Relaxed crystal structures

BaGa4Te7 (Pmn21), relaxed in r2SCAN:
{"group": "Pmn2_1", "cell": {"a": 16.796, "b": 7.118, "c": 6.849}, "sites": [["Ba", "2a", 0, 0.3658, 0], ["Ga", "4b", 0.249, 0.323, 0.3289], ["Ga", "4b", 0.1217, 0.8354, 0.3142], ["Te", "2a", 0, 0.6439, 0.449], ["Te", "4b", 0.2422, 0.3182, -0.0628], ["Te", "4b", 0.1128, 0.8051, -0.0658], ["Te", "4b", 0.3873, 0.8162, -0.0688]]}

Tl4BaS7 (Pmn21), relaxed in r2SCAN:
{"group": "Pmn2_1", "cell": {"a": 16.162, "b": 6.746, "c": 6.166}, "sites": [["Ba", "2a", 0, 0.3732, 0], ["Tl", "4b", 0.2462, 0.3071, 0.4227], ["Tl", "4b", 0.1171, 0.832, 0.4083], ["S", "2a", 0, 0.6015, 0.5013], ["S", "4b", 0.239, 0.3094, -0.0099], ["S", "4b", 0.1086, 0.7909, -0.0106], ["S", "4b", 0.399, 0.8026, -0.0173]]}

BaIn4Se7 (Pmn21), relaxed in r2SCAN:
{"group": "Pmn2_1", "cell": {"a": 16.477, "b": 6.933, "c": 6.513}, "sites": [["Ba", "2a", 0, 0.3818, 0], ["In", "4b", 0.2483, 0.319, 0.3522], ["In", "4b", 0.1193, 0.8374, 0.341], ["Se", "2a", 0, 0.6252, 0.4635], ["Se", "4b", 0.2387, 0.3101, -0.0554], ["Se", "4b", 0.1098, 0.8008, -0.0557], ["Se", "4b", 0.3933, 0.8052, -0.0573]]}

RaIn4Se7 (Pmn21), relaxed in r2SCAN:
{"group": "Pmn2_1", "cell": {"a": 16.472, "b": 6.934, "c": 6.516}, "sites": [["Ra", "2a", 0, 0.3576, 0], ["In", "4b", 0.2484, 0.3138, 0.3865], ["In", "4b", 0.119, 0.831, 0.3728], ["Se", "2a", 0, 0.6171, 0.4908], ["Se", "4b", 0.2389, 0.3149, -0.0215], ["Se", "4b", 0.1095, 0.805, -0.0246], ["Se", "4b", 0.3929, 0.8121, -0.0228]]}

RaIn4Se7 (Pc), relaxed in r2SCAN:
{"group": "Pn", "cell": {"a": 8.178, "b": 6.967, "c": 13.331, "beta": 90.24}, "sites": [["Ra", "2a", -0.015, 0.3258, 0.255], ["In", "2a", 0.0132, 0.0019, 0.7057], ["In", "2a", -0.0115, 0.6449, 0.9351], ["In", "2a", 0.2315, 0.8354, 0.4299], ["In", "2a", 0.7366, 0.8233, 0.4517], ["Se", "2a", 0.0623, 0.6438, 0.7474], ["Se", "2a", 0.2168, 0.9006, 0.2418], ["Se", "2a", 0.783, 0.8323, 0.2612], ["Se", "2a", -0.0231, -0.0061, 0.0199], ["Se", "2a", -0.0118, 0.0359, 0.5065], ["Se", "2a", 0.2145, 0.4944, 0.0468], ["Se", "2a", 0.6973, 0.5193, -0.0261]]}

RaIn4S7 (Pc), relaxed in r2SCAN:
{"group": "Pn", "cell": {"a": 7.872, "b": 6.694, "c": 12.787, "beta": 90.38}, "sites": [["Ra", "2a", -0.015, 0.3291, 0.255], ["In", "2a", 0.0137, 0.013, 0.7056], ["In", "2a", -0.0102, 0.6521, 0.9381], ["In", "2a", 0.2318, 0.8326, 0.4316], ["In", "2a", 0.7376, 0.8207, 0.454], ["S", "2a", 0.0641, 0.6601, 0.7527], ["S", "2a", 0.2193, 0.9024, 0.2455], ["S", "2a", 0.7788, 0.8245, 0.2648], ["S", "2a", -0.0224, -0.0002, 0.0197], ["S", "2a", -0.011, 0.028, 0.5074], ["S", "2a", 0.2116, 0.4946, 0.0466], ["S", "2a", 0.7032, 0.52, -0.0271]]}

RaIn4Te7 (Pc), relaxed in r2SCAN:
{"group": "Pn", "cell": {"a": 8.77, "b": 7.531, "c": 14.287, "beta": 90.15}, "sites": [["Ra", "2a", -0.015, 0.3022, 0.255], ["In", "2a", 0.0177, -0.0069, 0.704], ["In", "2a", -0.0132, 0.6439, 0.9328], ["In", "2a", 0.2306, 0.8313, 0.4251], ["In", "2a", 0.7339, 0.8184, 0.4487], ["Te", "2a", 0.0682, 0.6356, 0.7439], ["Te", "2a", 0.2207, 0.8973, 0.2354], ["Te", "2a", 0.7866, 0.8301, 0.2568], ["Te", "2a", -0.0255, -0.0054, 0.0162], ["Te", "2a", -0.013, 0.0316, 0.5035], ["Te", "2a", 0.2098, 0.494, 0.0498], ["Te", "2a", 0.6904, 0.5231, -0.0307]]}

BaIn4Se7 (Pc), relaxed in r2SCAN:
{"group": "Pn", "cell": {"a": 8.176, "b": 6.995, "c": 13.203, "beta": 90.12}, "sites": [["Ba", "2a", -0.015, 0.2942, 0.255], ["In", "2a", 0.0206, 0.0005, 0.7035], ["In", "2a", -0.0126, 0.6507, 0.9361], ["In", "2a", 0.2301, 0.8274, 0.4245], ["In", "2a", 0.7352, 0.8151, 0.4512], ["Se", "2a", 0.0787, 0.6475, 0.7489], ["Se", "2a", 0.2228, 0.9046, 0.2361], ["Se", "2a", 0.7859, 0.8246, 0.259], ["Se", "2a", -0.0268, 0.0017, 0.0178], ["Se", "2a", -0.0121, 0.0286, 0.5024], ["Se", "2a", 0.2026, 0.4928, 0.0539], ["Se", "2a", 0.6913, 0.5277, -0.0369]]}

RaIn4Se7 (P31), relaxed in r2SCAN:
{"group": "P3_1", "cell": {"a": 8.153, "c": 20.015}, "sites": [["Ra", "3a", 0.1823, 0.3474, 0.003], ["In", "3a", 0.6468, 0.3489, 0.1158], ["In", "3a", 0.1745, 0.837, 0.1109], ["In", "3a", 0.7107, 0.8656, 0.101], ["In", "3a", -0.0097, 0.496, 0.2861], ["Se", "3a", 0.61, 0.3515, -0.0121], ["Se", "3a", 0.1655, 0.7622, -0.0143], ["Se", "3a", 0.7563, 0.914, -0.0257], ["Se", "3a", 0.0529, 0.0586, 0.1464], ["Se", "3a", 0.5171, 0.0054, 0.1648], ["Se", "3a", 0.0014, 0.4815, 0.1519], ["Se", "3a", 0.4956, 0.5415, 0.1562]]}

RaIn4Se7 (C2/c), relaxed in r2SCAN:
{"group": "C2/c", "cell": {"a": 18.666, "b": 12.137, "c": 7.599, "beta": 106.46}, "sites": [["Ra", "4e", 0, 0.1719, 0.25], ["In", "8f", 0.1206, 0.4389, 0.7738], ["In", "8f", 0.1771, 0.0926, 0.7713], ["Se", "4e", 0, 0.4545, 0.25], ["Se", "8f", 0.1105, 0.0497, 0.0174], ["Se", "8f", 0.1414, 0.273, 0.5897], ["Se", "8f", 0.1773, 0.3943, 0.1271]]}
